Relaxed structures from a DFT study of randomly placed Ir atoms on Si sites in IrSi (Pnma); 12.0 per 100 lattice sites, or 24% of the Si sites

They can include metastable forms, forms that only their symmetry keeps from distorting, and reference structures, such as a clean host or a free molecule. Many lattices were held, and may come from another functional. Learned potentials proposed many of the starting structures, and made any amorphous part.

A periodic cell (124 Ir and 76 Si atoms), relaxed in PBEsol with the lattice free:
200
Lattice="-5.4557 -3.6333 12.0868 -5.4177 14.1894 -0.074 -10.8803 -7.0782 -5.9798" pbc="T T T"
Si -14.562 2.639 -5.468
Ir -10.891 -2.502 -5.021
Ir -10.902 -6.318 -4.744
Ir -10.889 0.291 -4.721
Ir -13.491 -2.626 -4.291
Ir -13.537 0.898 -4.182
Ir -13.54 4.456 -4.216
Ir -13.585 7.813 -4.19
Ir -8.16 -2.735 -3.96
Si -11.718 -4.368 -3.595
Si -11.858 9.759 -3.609
Ir -11.577 2.488 -3.549
Si -17.305 6.133 -3.473
Si -11.822 6.188 -3.477
Si -11.786 -1.129 -3.14
Si -9.896 4.493 -2.654
Si -15.352 4.447 -2.602
Si -10.006 -6.292 -2.528
Si -15.35 0.917 -2.534
Si -9.913 7.971 -2.539
Ir -10.087 -2.627 -2.416
Ir -9.942 0.987 -2.345
Ir -13.616 -4.383 -2.029
Ir -8.09 -0.88 -1.876
Ir -13.577 2.657 -1.872
Ir -8.181 6.171 -1.879
Ir -8.143 9.761 -1.904
Ir -8.249 -4.609 -1.836
Ir -13.689 -0.874 -1.785
Ir -13.649 6.29 -1.826
Ir -8.133 2.971 -1.678
Ir -10.888 9.864 -1.397
Ir -16.319 2.716 -1.295
Ir -11.006 -4.637 -1.195
Ir -5.507 -1.272 -1.24
Ir -16.342 6.147 -1.206
Ir -10.895 6.139 -1.218
Ir -5.454 6.524 -1.172
Ir -10.957 3.038 -1.095
Ir -5.453 2.648 -0.949
Ir -11.062 -0.826 -0.834
Si -7.25 0.972 -0.565
Si -7.147 11.527 -0.626
Si -7.318 -2.781 -0.526
Si -12.612 0.955 -0.501
Si -12.836 4.522 -0.474
Si -12.592 7.988 -0.531
Si -7.299 7.981 -0.506
Si -12.789 -6.185 -0.438
Si -12.697 -2.7 -0.441
Si -1.8 0.741 -0.396
Si -18.123 4.386 -0.396
Si -7.163 4.645 -0.225
Si -14.545 2.598 0.341
Si -9.064 9.825 0.308
Si -9.205 -4.509 0.363
Ir -14.43 -4.321 0.399
Si -3.807 -0.993 0.427
Si -3.586 6.271 0.378
Ir -8.906 -0.945 0.518
Si -14.586 -0.768 0.475
Si -3.59 2.601 0.57
Ir -9.008 5.929 0.639
Ir -14.508 6.142 0.616
Ir -9.033 3.1 0.666
Ir -10.769 8.157 0.924
Ir -5.388 0.87 1.044
Ir -5.475 -2.873 1.139
Ir -16.258 1.11 1.134
Ir -5.403 11.546 1.08
Ir -10.896 -6.105 1.248
Ir -16.27 -2.744 1.195
Ir -10.836 -2.711 1.211
Ir -10.719 0.97 1.16
Ir -16.337 4.249 1.245
Ir -11.096 4.55 1.226
Ir -5.3 4.55 1.188
Ir -5.413 7.969 1.228
Ir -8.125 8.091 1.747
Ir -8.129 11.558 1.684
Ir -8.163 -2.994 1.849
Ir -2.73 0.708 1.827
Ir -13.501 0.958 1.761
Ir -8.056 1.036 1.771
Ir -13.553 8.163 1.784
Ir -13.563 -2.41 1.875
Ir -19.044 3.926 1.899
Ir -13.667 4.108 1.881
Ir -13.56 -6.054 1.951
Si -17.211 6.187 2.303
Ir -17.306 -0.854 2.432
Si -6.246 2.622 2.426
Si -6.37 9.793 2.441
Ir -6.384 -0.944 2.546
Si -11.778 -0.821 2.49
Si -11.797 2.654 2.532
Ir -7.835 4.42 2.55
Si -11.849 6.374 2.536
Si -11.828 9.684 2.541
Si -11.88 -4.355 2.581
Si -6.376 6.299 2.569
Si -17.239 2.6 2.707
Si -4.521 -2.704 3.365
Si -15.309 0.884 3.394
Si -10.019 4.422 3.399
Ir -10.118 7.901 3.37
Si -15.325 -2.615 3.523
Ir -4.64 0.624 3.544
Si -9.934 0.877 3.464
Si -4.425 4.512 3.458
Si -10.025 -6.191 3.557
Si -9.897 -2.726 3.55
Si -15.373 4.273 3.596
Si -15.343 -6.288 3.694
Ir -13.698 -8.075 3.816
Ir -13.609 -4.32 4.147
Ir -13.698 6.204 4.088
Ir -8.206 9.818 4.111
Ir -13.635 -0.755 4.201
Ir -8.108 2.245 4.239
Ir -8.246 -4.545 4.31
Ir -2.738 -0.971 4.293
Ir -8.161 -0.847 4.338
Ir -19.13 2.485 4.305
Ir -13.6 2.517 4.268
Ir -8.265 6.46 4.252
Ir -10.848 -0.897 4.713
Ir -16.345 -0.806 4.746
Ir -5.456 2.655 4.7
Ir -16.423 6.12 4.664
Ir -10.855 2.664 4.766
Ir -5.511 6.309 4.844
Ir -10.96 9.845 4.778
Ir -16.489 -8.137 4.877
Ir -16.246 -4.416 4.855
Ir -10.982 -4.397 4.911
Ir -16.359 2.471 4.883
Ir -10.943 5.992 4.934
Ir -5.442 -1.279 5.052
Ir -7.268 4.408 5.33
Ir -18.219 4.444 5.504
Si -12.68 4.356 5.481
Si -12.58 7.891 5.476
Si -7.145 8.123 5.47
Ir -12.924 -6.323 5.621
Si -7.352 -2.768 5.612
Si -12.697 -2.469 5.59
Si -18.16 0.723 5.579
Si -12.578 0.829 5.624
Si -17.881 -2.615 5.743
Si -6.997 0.748 5.66
Si -9.211 9.66 6.312
Si -9.059 2.554 6.434
Si -14.5 6.022 6.377
Ir -14.526 -8.092 6.514
Si -20.033 2.526 6.529
Si -14.493 2.481 6.526
Si -9.094 6.189 6.54
Si -9.192 -4.557 6.57
Ir -14.664 -1.392 6.648
Si -9.049 -0.859 6.567
Ir -14.048 -4.161 6.709
Ir -3.514 -1.079 6.804
Ir -10.742 -6.567 6.961
Ir -10.867 -2.359 7.089
Ir -16.274 0.875 7.196
Ir -10.755 0.857 7.177
Ir -10.91 4.236 7.217
Ir -10.815 7.904 7.165
Ir -5.51 -2.842 7.329
Ir -5.329 0.8 7.34
Ir -16.339 4.328 7.271
Ir -8.122 4.352 7.71
Ir -13.51 7.826 7.733
Ir -8.065 8.124 7.731
Ir -13.636 4.319 7.773
Ir -8.25 -2.779 7.861
Ir -13.525 0.708 7.862
Ir -8.031 0.868 7.925
Ir -11.753 -4.584 8.233
Ir -13.131 -2.437 8.531
Si -11.832 6.068 8.492
Si -6.433 -0.998 8.569
Si -11.815 2.514 8.625
Si -6.277 2.599 8.58
Si -11.897 9.592 8.555
Si -11.592 -0.601 8.848
Si -9.929 -6.34 9.295
Si -9.933 4.367 9.341
Ir -10.315 -2.85 9.505
Si -4.539 -2.765 9.533
Ir -9.938 7.802 9.521
Ir -9.811 0.899 9.77
Ir -8.285 -4.498 10.242
Ir -8.303 -1.347 10.246
Ir -8.109 3.04 10.159
Ir -8.203 5.929 10.292
Ir -10.948 9.747 10.835
Ir -10.914 5.87 10.879
Ir -7.45 0.85 11.257

A periodic cell (124 Ir and 76 Si atoms), relaxed in PBEsol with the lattice free:
200
Lattice="10.938 3.4721 5.9668 0.035 -14.2491 6.1066 5.4508 -6.9897 -11.878" pbc="T T T"
Ir 8.366 -6.235 -10.003
Si 6.023 -9.575 -8.713
Ir 6.042 -13.139 -8.43
Si 6.124 -6.119 -8.211
Ir 8.043 -7.554 -7.76
Ir 8.007 -11.802 -7.579
Ir 10.966 -4.376 -7.263
Ir 5.348 -8.099 -7.073
Ir 5.354 -11.152 -7.005
Ir 10.937 -7.962 -7.034
Ir 5.372 -15.018 -6.821
Ir 9.034 -9.679 -6.616
Ir 3.871 -6.032 -6.367
Si 9.22 -6.11 -6.267
Si 9.108 -13.214 -6.057
Si 7.287 -8.116 -5.578
Ir 7.195 -4.65 -5.481
Ir 12.858 -4.299 -5.518
Ir 6.295 -20.05 -5.38
Si 12.813 -8.058 -5.358
Si 7.087 -14.877 -5.272
Si 7.267 -11.44 -5.331
Si 7.974 -18.328 -5.072
Ir 5.759 -17.083 -4.942
Ir 10.961 -9.756 -4.773
Ir 5.509 -12.909 -4.652
Ir 11.037 -6.26 -4.708
Ir 5.5 -9.666 -4.628
Ir 5.667 -6.512 -4.585
Ir 10.977 -13.261 -4.49
Ir 2.754 -3.231 -4.186
Ir 8.227 -2.776 -4.213
Ir 13.692 -9.935 -4.103
Ir 8.31 -9.684 -4.117
Ir 13.721 -6.175 -4.096
Ir 8.32 -6.567 -3.989
Ir 8.346 -16.317 -3.949
Ir 8.224 -13.309 -3.857
Ir 13.398 -2.391 -3.901
Ir 15.568 -3.965 -3.814
Ir 10.089 -18.575 -3.654
Ir 3.059 -6.217 -3.725
Si 4.739 -4.504 -3.55
Si 9.913 -4.496 -3.562
Ir 4.798 -19.051 -3.527
Ir 4.645 -15.136 -3.49
Ir 15.431 -8.017 -3.511
Si 10.099 -8.026 -3.366
Si 10.012 -11.463 -3.325
Si 4.45 -11.267 -3.222
Si 10.042 -14.892 -3.105
Si 4.575 -8.059 -3.115
Si 6.447 -2.744 -2.59
Si 11.401 -2.381 -2.644
Si 11.855 -16.809 -2.501
Si 6.432 -16.504 -2.541
Si 6.545 -9.735 -2.454
Si 11.944 -9.755 -2.434
Si 11.898 -6.163 -2.406
Si 6.388 -13.12 -2.303
Si 6.537 -6.421 -2.257
Si 11.964 -13.221 -2.216
Ir 13.622 -4.381 -2.031
Ir 8.147 -4.48 -1.906
Ir 13.575 -15.191 -1.818
Ir 8.255 -18.842 -1.694
Ir 8.241 -11.317 -1.741
Ir 13.596 -7.853 -1.676
Ir 2.698 -11.154 -1.64
Ir 8.284 -8.177 -1.647
Ir 2.691 -4.366 -1.636
Ir 8.184 -14.968 -1.5
Ir 13.672 -11.394 -1.489
Ir 2.749 -8.141 -1.514
Ir 5.411 -4.481 -1.27
Ir 10.886 -4.261 -1.345
Ir 5.404 -1.137 -1.259
Ir 5.521 -18.189 -1.169
Ir 10.914 -8.011 -1.127
Ir 10.901 -11.384 -1.044
Ir 10.862 -14.961 -0.889
Ir 5.475 -14.852 -0.924
Ir 5.502 -11.306 -0.945
Ir 5.546 -8.218 -0.894
Si 9.077 -6.223 -0.56
Si 9.033 -16.928 -0.461
Si 14.678 -13.418 -0.529
Si 3.622 -6.213 -0.452
Si 9.063 -2.725 -0.533
Si 3.726 -13.019 -0.353
Si 14.472 -6.094 -0.346
Si 3.613 -2.622 -0.32
Si 3.651 -16.721 -0.22
Si 14.503 -9.466 -0.145
Ir 14.738 -16.919 -0.036
Si 3.803 -9.747 -0.041
Ir 9.082 -13.078 0.081
Ir 9.218 -9.785 0.227
Ir 12.878 -4.082 0.349
Ir 12.609 -1.432 0.272
Si 7.161 -4.492 0.352
Ir 1.874 -1.135 0.407
Si 7.284 -1.11 0.443
Si 12.757 -15.193 0.462
Si 1.672 -4.439 0.535
Si 1.704 -11.37 0.581
Si 7.371 -11.372 0.63
Si 1.862 -8.118 0.7
Si 7.415 -8.192 0.755
Ir 12.55 -8.011 0.829
Ir 7.354 -14.843 0.914
Si 13.337 -11.593 0.85
Ir 10.965 -5.878 0.895
Ir 10.923 -17.03 1.13
Ir 10.745 -2.977 1.144
Ir 11.405 -13.004 1.163
Ir 5.419 -6.125 1.151
Ir 5.438 -2.737 1.235
Ir 5.512 0.319 1.221
Ir 10.942 0.617 1.154
Ir 5.577 -16.873 1.25
Ir 11.419 -10.29 1.442
Ir 5.468 -13.12 1.476
Ir 5.562 -9.778 1.605
Ir 8.208 -6.152 1.703
Ir 14.033 -13.689 1.815
Ir 2.668 -6.158 1.836
Ir 8.139 -2.912 1.815
Ir 8.236 0.659 1.821
Ir 2.771 -12.972 1.864
Ir 13.666 -5.936 1.911
Ir 9.771 -14.828 2.102
Ir 2.804 -9.888 2.23
Ir 10.078 -8.15 2.217
Ir 13.889 -9.725 2.32
Ir 2.724 -2.872 2.264
Si 4.579 -15.12 2.467
Ir 8.052 -12.833 2.49
Si 9.927 -1.14 2.47
Ir 8.139 -10.022 2.62
Si 4.47 -7.884 2.588
Si 4.463 -4.494 2.59
Si 9.928 -4.585 2.659
Si 4.429 -1.165 2.698
Si 10.051 -11.645 2.818
Si 4.511 -11.521 3.029
Si 11.732 -6.513 3.146
Si 6.426 -6.191 3.305
Si 0.908 -13.427 3.391
Si 12.226 -13.154 3.42
Si 11.85 0.688 3.374
Ir 11.851 -2.881 3.514
Si 6.44 0.728 3.454
Si 6.404 -2.848 3.552
Si 0.918 -9.723 3.682
Si 6.235 -13.448 3.807
Si 11.909 -9.757 3.779
Ir 2.676 -15.293 3.863
Ir 8.22 -15.207 4.243
Ir 13.78 -14.943 4.217
Ir 6.086 -9.852 4.159
Ir 8.119 -7.796 4.202
Ir 2.58 -7.68 4.217
Ir 8.144 -4.668 4.23
Ir 8.174 -1.098 4.203
Ir 13.75 -11.429 4.447
Ir 2.562 -12.025 4.5
Ir 10.957 -14.69 4.621
Ir 10.899 2.568 4.571
Ir 10.964 -4.895 4.786
Ir 5.363 -4.682 4.844
Ir 10.861 -0.967 4.768
Ir 8.045 -11.488 4.93
Ir 10.901 -7.853 4.901
Ir 5.366 -7.562 4.865
Ir 10.959 -11.72 5.019
Ir 3.658 -9.729 5.27
Si 9.043 0.826 5.3
Ir 5.28 -11.974 5.373
Si 9.313 -9.6 5.389
Si 9.154 -2.884 5.446
Si 3.669 -13.839 5.619
Si 9.097 -13.461 5.655
Si 9.171 -6.234 5.699
Si 7.341 -7.939 6.503
Si 7.167 -4.587 6.462
Ir 10.897 0.788 6.812
Ir 12.915 -11.771 6.925
Ir 10.967 -3.051 6.953
Ir 11.023 -9.837 7.109
Ir 5.56 -9.421 7.056
Si 6.889 -11.783 7.152
Ir 10.993 -6.187 7.33
Ir 8.261 -9.916 7.59
Ir 8.251 -6.185 7.934
Si 10.015 -11.697 8.369
Si 9.922 -8.092 8.385
Si 9.957 -4.519 8.695
Ir 8.231 -11.607 10.026
Ir 10.791 -8.136 10.592

A periodic cell (124 Ir and 76 Si atoms), relaxed in PBEsol with the lattice free:
200
Lattice="5.5405 -10.3866 -6.0259 -11.078 -10.4372 0.0871 -5.4407 6.9591 -12.0225" pbc="T T T"
Ir -8.874 -11.323 -17.412
Ir -11.072 -12.71 -17.145
Ir -5.376 -6.257 -16.681
Ir -2.663 -2.545 -16.434
Ir -8.092 -6.354 -15.971
Ir -8.226 -9.371 -15.92
Ir -0.8 -4.314 -15.839
Si -6.342 -4.282 -15.739
Ir -2.754 -6.268 -15.624
Si -12.015 -11.157 -15.534
Ir -6.898 -11.937 -15.414
Ir -6.108 -8.198 -15.218
Si -11.907 -7.762 -15.08
Si -4.459 -2.547 -14.853
Si -10.412 -13.093 -14.684
Si -10.169 -9.457 -14.372
Si -4.518 0.926 -14.414
Si -4.723 -6.218 -14.277
Si -9.956 -6.031 -14.336
Si -4.405 -9.437 -14.221
Ir -8.21 -4.052 -14.209
Ir -2.683 -4.1 -13.997
Ir -2.727 -0.921 -13.909
Ir -8.331 -14.872 -13.776
Ir -8.325 -7.98 -13.688
Ir -8.319 -10.766 -13.633
Ir -13.776 -7.851 -13.568
Ir -10.967 -3.983 -13.605
Ir -2.653 -7.94 -13.475
Ir -5.486 -4.163 -13.43
Ir -5.5 -1.029 -13.351
Ir 0.001 -4.379 -13.291
Ir -11.047 -11.33 -13.239
Ir -5.63 -11.187 -13.169
Ir -5.526 2.749 -13.102
Ir 0.053 -7.979 -13.003
Ir -11.02 -7.768 -12.863
Ir -7.487 -12.895 -12.559
Ir -5.41 -7.797 -12.568
Si -1.755 -5.959 -12.561
Si -7.233 -2.64 -12.569
Ir -12.677 -5.675 -12.524
Ir -13.12 -2.833 -12.533
Si -1.661 -2.527 -12.487
Si -12.779 -9.669 -12.368
Ir -7.514 -5.903 -12.436
Ir -7.313 0.704 -12.355
Ir -1.897 -9.927 -12.143
Si -7.232 -9.389 -12.056
Ir -7.409 4.359 -12.005
Si -14.696 -4.744 -11.865
Si -9.328 -4.434 -11.826
Si -3.608 -4.168 -11.795
Si -9.023 -0.867 -11.804
Si -3.791 -0.91 -11.65
Si -9.236 -14.716 -11.551
Si -9.309 -11.415 -11.564
Si -3.753 -11.205 -11.625
Si 1.876 -7.829 -11.471
Si -9.13 2.625 -11.54
Si -3.427 2.54 -11.425
Ir -10.821 -2.59 -11.276
Si -3.465 -7.842 -11.186
Ir -8.973 -7.81 -11.058
Ir -5.388 -5.551 -10.952
Ir 0.084 -5.867 -10.928
Ir -5.389 -2.745 -10.938
Ir -5.475 -12.87 -10.806
Ir 0.268 -9.847 -10.787
Ir 0.092 -2.611 -10.818
Ir -10.989 -9.736 -10.684
Ir -10.876 -6.059 -10.714
Ir -5.354 1.164 -10.738
Ir -5.233 3.979 -10.669
Ir -5.452 -9.969 -10.572
Ir -10.737 0.021 -10.454
Ir -8.193 -2.687 -10.385
Ir -2.675 -5.787 -10.318
Ir -8.234 -16.437 -10.218
Ir -2.706 -12.856 -10.242
Ir -2.646 -2.566 -10.225
Ir -2.668 0.625 -10.198
Ir -8.217 -13.012 -10.103
Ir -14.259 -3.232 -10.13
Ir -13.639 -6.086 -9.993
Ir -8.255 -10.075 -9.924
Ir -6.472 -7.685 -9.941
Ir -8.266 -5.619 -9.856
Ir -8.221 1.098 -9.939
Ir -2.813 -9.542 -9.645
Ir -6.402 -0.834 -9.589
Si -6.444 -14.741 -9.496
Si -12.034 -7.923 -9.461
Ir -0.814 -7.812 -9.426
Si -0.962 -4.286 -9.445
Ir -11.928 -4.144 -9.443
Si -6.521 -4.108 -9.357
Si -0.913 -0.942 -9.364
Si -6.37 -18.148 -9.235
Si -0.973 -11.183 -9.201
Si -6.466 2.596 -9.174
Si -6.499 -11.474 -9.114
Si -10.258 -2.553 -8.757
Si 1.034 -5.983 -8.74
Si -4.746 -5.828 -8.667
Si -4.414 -16.341 -8.635
Si -4.485 -13.085 -8.561
Si -4.457 -2.47 -8.644
Si -10.116 -13.076 -8.458
Si -4.428 0.826 -8.514
Si -10.103 -9.658 -8.406
Si -10.155 -5.992 -8.397
Si -4.449 4.173 -8.389
Si -4.728 -9.685 -8.257
Ir 0.926 -9.431 -8.281
Ir -8.457 -7.86 -8.283
Ir -8.526 -1.039 -8.146
Ir -2.984 -7.307 -8.037
Ir -2.718 -14.653 -7.864
Ir -8.312 -14.708 -7.776
Ir 2.835 -7.487 -7.79
Ir -2.835 -4.342 -7.823
Ir -8.436 -3.855 -7.755
Ir -2.723 2.469 -7.778
Ir -2.655 -0.885 -7.689
Ir -8.345 -11.669 -7.588
Ir -2.785 -11.646 -7.606
Ir -5.644 -7.684 -7.409
Ir -5.512 -14.76 -7.185
Ir -1.538 -9.358 -7.221
Ir -11.084 -7.84 -7.169
Ir -0.026 -4.394 -7.233
Ir -5.613 -4.017 -7.178
Ir -5.402 -0.843 -7.146
Ir -5.504 -17.612 -6.968
Ir 0.026 -11.618 -7.01
Ir -11.014 -11.316 -6.998
Ir 0.105 -7.288 -7.029
Ir -11.108 -4.329 -6.985
Ir -5.532 -11.546 -6.929
Si 3.59 -9.462 -6.73
Ir -7.489 -6.013 -6.735
Ir -7.516 -9.511 -6.371
Si -12.812 -6.176 -6.396
Si -1.775 -5.939 -6.399
Si -1.73 -2.686 -6.437
Si -7.271 -2.291 -6.401
Si -1.694 0.863 -6.334
Si -7.318 -16.286 -6.232
Si -7.215 -13.2 -6.202
Si -1.718 -13.2 -6.218
Ir -1.477 -16.457 -6.088
Si -9.115 -7.686 -5.855
Si -3.58 -7.618 -5.763
Si 1.763 -4.351 -5.657
Si -3.631 -14.893 -5.602
Si -3.839 -4.272 -5.583
Si 1.87 -7.59 -5.486
Si -9.212 -4.276 -5.484
Si 1.828 -11.453 -5.417
Si -3.505 -0.901 -5.445
Si -3.657 -11.521 -5.335
Ir -5.241 -9.212 -5.258
Ir -9.121 -11.214 -5.155
Ir 0.105 -9.44 -5.117
Ir -5.525 -6.076 -4.94
Ir 0.1 -2.769 -4.79
Ir -2.544 -9.529 -4.662
Ir -10.993 -6.145 -4.745
Ir 0.034 -5.859 -4.688
Ir -5.452 -2.4 -4.737
Ir -5.478 -16.238 -4.592
Ir -5.363 -13.319 -4.619
Ir -11.051 -9.533 -4.579
Ir -6.646 -11.076 -4.171
Ir -8.196 -6.073 -4.218
Ir -2.769 -5.932 -4.205
Ir -2.672 -2.749 -4.174
Ir 2.8 -5.86 -4.09
Ir -8.187 -13.407 -4.025
Ir -2.638 0.941 -4.02
Ir -8.477 -9.01 -3.944
Si -6.433 -7.83 -3.631
Si -0.93 -7.758 -3.65
Si -6.462 -4.288 -3.563
Si -0.907 -0.924 -3.49
Si -0.993 -4.317 -3.3
Si -4.456 -9.481 -3.07
Si -4.46 -2.651 -2.583
Si -4.534 -6.079 -2.518
Si 1.019 -2.69 -2.547
Ir -8.498 -11.296 -2.428
Ir -2.772 -8.058 -2.123
Ir -10.2 -9.375 -2
Ir -2.795 -0.945 -1.891
Ir -8.222 -7.514 -1.802
Ir -2.791 -4.337 -1.781
Ir -5.566 -7.979 -1.427
Ir -5.523 -4.249 -1.22
Ir -0.154 -1.146 -1.146

A periodic cell (100 Ir and 100 Si atoms), relaxed in PBEsol with the lattice free:
200
Lattice="-5.5325 -3.2424 12.5219 -5.533 12.9733 0.001 -11.0669 -6.4877 -6.2626" pbc="T T T"
Si -14.843 2.432 -5.865
Ir -11.039 -5.677 -4.984
Ir -11.039 -2.434 -4.984
Ir -13.805 -2.432 -4.41
Ir -13.805 0.811 -4.41
Ir -13.805 4.054 -4.409
Ir -13.805 7.297 -4.409
Si -12.076 -4.056 -3.528
Si -12.076 -0.812 -3.528
Si -12.076 2.431 -3.527
Si -17.609 5.674 -3.528
Si -12.076 5.674 -3.527
Si -12.076 8.918 -3.527
Si -10.057 -5.676 -2.735
Si -10.057 -2.432 -2.735
Si -15.59 0.811 -2.735
Si -10.057 0.811 -2.735
Si -15.59 4.054 -2.735
Si -10.057 4.054 -2.735
Si -10.057 7.297 -2.734
Ir -13.861 -4.055 -1.854
Ir -8.328 -4.055 -1.853
Ir -13.861 -0.812 -1.853
Ir -8.328 -0.812 -1.853
Ir -13.861 2.431 -1.853
Ir -8.328 2.432 -1.853
Ir -13.861 5.674 -1.852
Ir -8.328 5.675 -1.852
Ir -8.328 8.918 -1.852
Ir -11.094 -4.054 -1.279
Ir -11.094 -0.811 -1.279
Ir -5.561 -0.811 -1.279
Ir -16.627 2.432 -1.279
Ir -11.094 2.432 -1.279
Ir -5.561 2.433 -1.278
Ir -16.627 5.675 -1.279
Ir -11.094 5.676 -1.278
Ir -5.561 5.676 -1.278
Ir -11.094 8.919 -1.278
Si -12.823 -5.677 -0.398
Si -12.823 -2.434 -0.398
Si -7.29 -2.434 -0.397
Si -12.823 0.809 -0.397
Si -7.29 0.81 -0.397
Si -1.757 0.81 -0.397
Si -18.356 4.052 -0.397
Si -12.823 4.052 -0.397
Si -7.29 4.053 -0.396
Si -12.823 7.296 -0.397
Si -7.29 7.296 -0.396
Si -7.29 10.539 -0.396
Si -14.843 -4.053 0.395
Si -9.31 -4.054 0.396
Si -14.843 -0.81 0.395
Si -9.309 -0.81 0.396
Si -3.776 -0.81 0.396
Si -14.843 2.433 0.396
Si -9.309 2.433 0.396
Si -3.776 2.434 0.397
Si -14.843 5.676 0.396
Si -9.309 5.676 0.397
Si -3.776 5.677 0.397
Si -9.309 8.92 0.397
Ir -11.039 -5.677 1.277
Ir -16.572 -2.433 1.277
Ir -11.039 -2.433 1.277
Ir -5.505 -2.433 1.278
Ir -16.572 0.81 1.277
Ir -11.038 0.81 1.278
Ir -5.505 0.81 1.278
Ir -16.572 4.053 1.278
Ir -11.038 4.053 1.278
Ir -5.505 4.054 1.278
Ir -11.038 7.297 1.278
Ir -5.505 7.297 1.279
Ir -5.505 10.54 1.279
Ir -13.805 -5.675 1.851
Ir -13.805 -2.432 1.851
Ir -8.272 -2.432 1.851
Ir -13.805 0.811 1.852
Ir -8.271 0.812 1.852
Ir -2.739 0.812 1.852
Ir -19.338 4.054 1.852
Ir -13.805 4.054 1.852
Ir -8.272 4.055 1.852
Ir -13.805 7.298 1.852
Ir -8.272 7.298 1.853
Ir -8.271 10.541 1.853
Si -12.076 -4.055 2.733
Si -17.609 -0.812 2.733
Si -12.076 -0.812 2.734
Si -6.543 -0.812 2.734
Si -17.609 2.431 2.734
Si -12.076 2.432 2.734
Si -6.542 2.432 2.734
Si -17.609 5.675 2.734
Si -12.076 5.675 2.734
Si -6.543 5.675 2.735
Si -12.076 8.918 2.735
Si -6.542 8.918 2.735
Si -15.59 -5.675 3.525
Si -10.056 -5.676 3.526
Si -15.59 -2.432 3.525
Si -10.057 -2.432 3.526
Si -4.523 -2.432 3.526
Si -15.59 0.811 3.526
Si -10.056 0.811 3.526
Si -4.523 0.812 3.527
Si -15.59 4.054 3.526
Si -10.057 4.055 3.527
Si -4.523 4.055 3.527
Si -10.057 7.298 3.527
Ir -13.861 -7.298 4.407
Ir -13.861 -4.055 4.408
Ir -8.328 -4.055 4.408
Ir -13.861 -0.811 4.408
Ir -8.327 -0.811 4.408
Ir -2.794 -0.811 4.409
Ir -19.394 2.431 4.408
Ir -13.861 2.431 4.409
Ir -8.327 2.432 4.408
Ir -13.861 5.675 4.409
Ir -8.328 5.675 4.409
Ir -8.327 8.918 4.41
Ir -16.627 -7.297 4.981
Ir -16.627 -4.053 4.982
Ir -11.094 -4.054 4.982
Ir -16.627 -0.811 4.982
Ir -11.094 -0.81 4.982
Ir -5.561 -0.81 4.982
Ir -16.627 2.433 4.982
Ir -11.094 2.433 4.983
Ir -5.56 2.434 4.983
Ir -16.627 5.676 4.983
Ir -11.094 5.676 4.983
Ir -5.561 5.677 4.983
Ir -11.094 8.92 4.983
Si -12.823 -5.677 5.863
Si -18.356 -2.434 5.864
Si -12.823 -2.433 5.863
Si -7.29 -2.433 5.864
Si -18.356 0.81 5.864
Si -12.823 0.81 5.864
Si -7.29 0.81 5.864
Si -18.356 4.053 5.864
Si -12.823 4.053 5.864
Si -7.29 4.054 5.865
Si -12.823 7.297 5.865
Si -7.29 7.297 5.865
Si -14.842 -7.296 6.656
Si -14.842 -4.053 6.656
Si -9.309 -4.053 6.657
Si -14.842 -0.81 6.657
Si -9.309 -0.809 6.657
Si -3.776 -0.809 6.658
Si -20.376 2.433 6.657
Si -14.842 2.434 6.657
Si -9.309 2.434 6.657
Si -14.842 5.677 6.658
Si -9.309 5.677 6.658
Si -9.309 8.92 6.658
Ir -11.038 -5.676 7.538
Ir -16.571 -2.433 7.538
Ir -11.038 -2.433 7.539
Ir -5.505 -2.433 7.539
Ir -16.571 0.81 7.538
Ir -11.038 0.811 7.539
Ir -5.505 0.811 7.539
Ir -16.571 4.054 7.539
Ir -11.038 4.054 7.539
Ir -11.038 7.297 7.54
Ir -13.805 -5.675 8.112
Ir -13.804 -2.431 8.112
Ir -8.271 -2.431 8.113
Ir -13.804 0.812 8.113
Ir -8.271 0.812 8.113
Ir -13.805 4.055 8.113
Ir -8.271 4.055 8.114
Ir -13.804 7.298 8.113
Ir -8.271 7.299 8.114
Si -12.075 -4.055 8.994
Si -12.075 -0.811 8.995
Si -6.542 -0.811 8.995
Si -12.076 2.432 8.995
Si -6.542 2.433 8.995
Si -12.075 5.675 8.995
Si -12.076 8.919 8.996
Si -10.056 -5.675 9.787
Si -10.056 -2.431 9.787
Si -4.523 -2.431 9.788
Si -10.056 0.812 9.788
Si -10.056 4.055 9.788
Si -10.056 7.299 9.789
Ir -8.327 -4.054 10.669
Ir -8.327 -0.811 10.67
Ir -8.327 2.433 10.67
Ir -8.327 5.676 10.67
Ir -11.093 5.677 11.244
Ir -11.093 8.92 11.245
Si -7.289 0.811 12.125
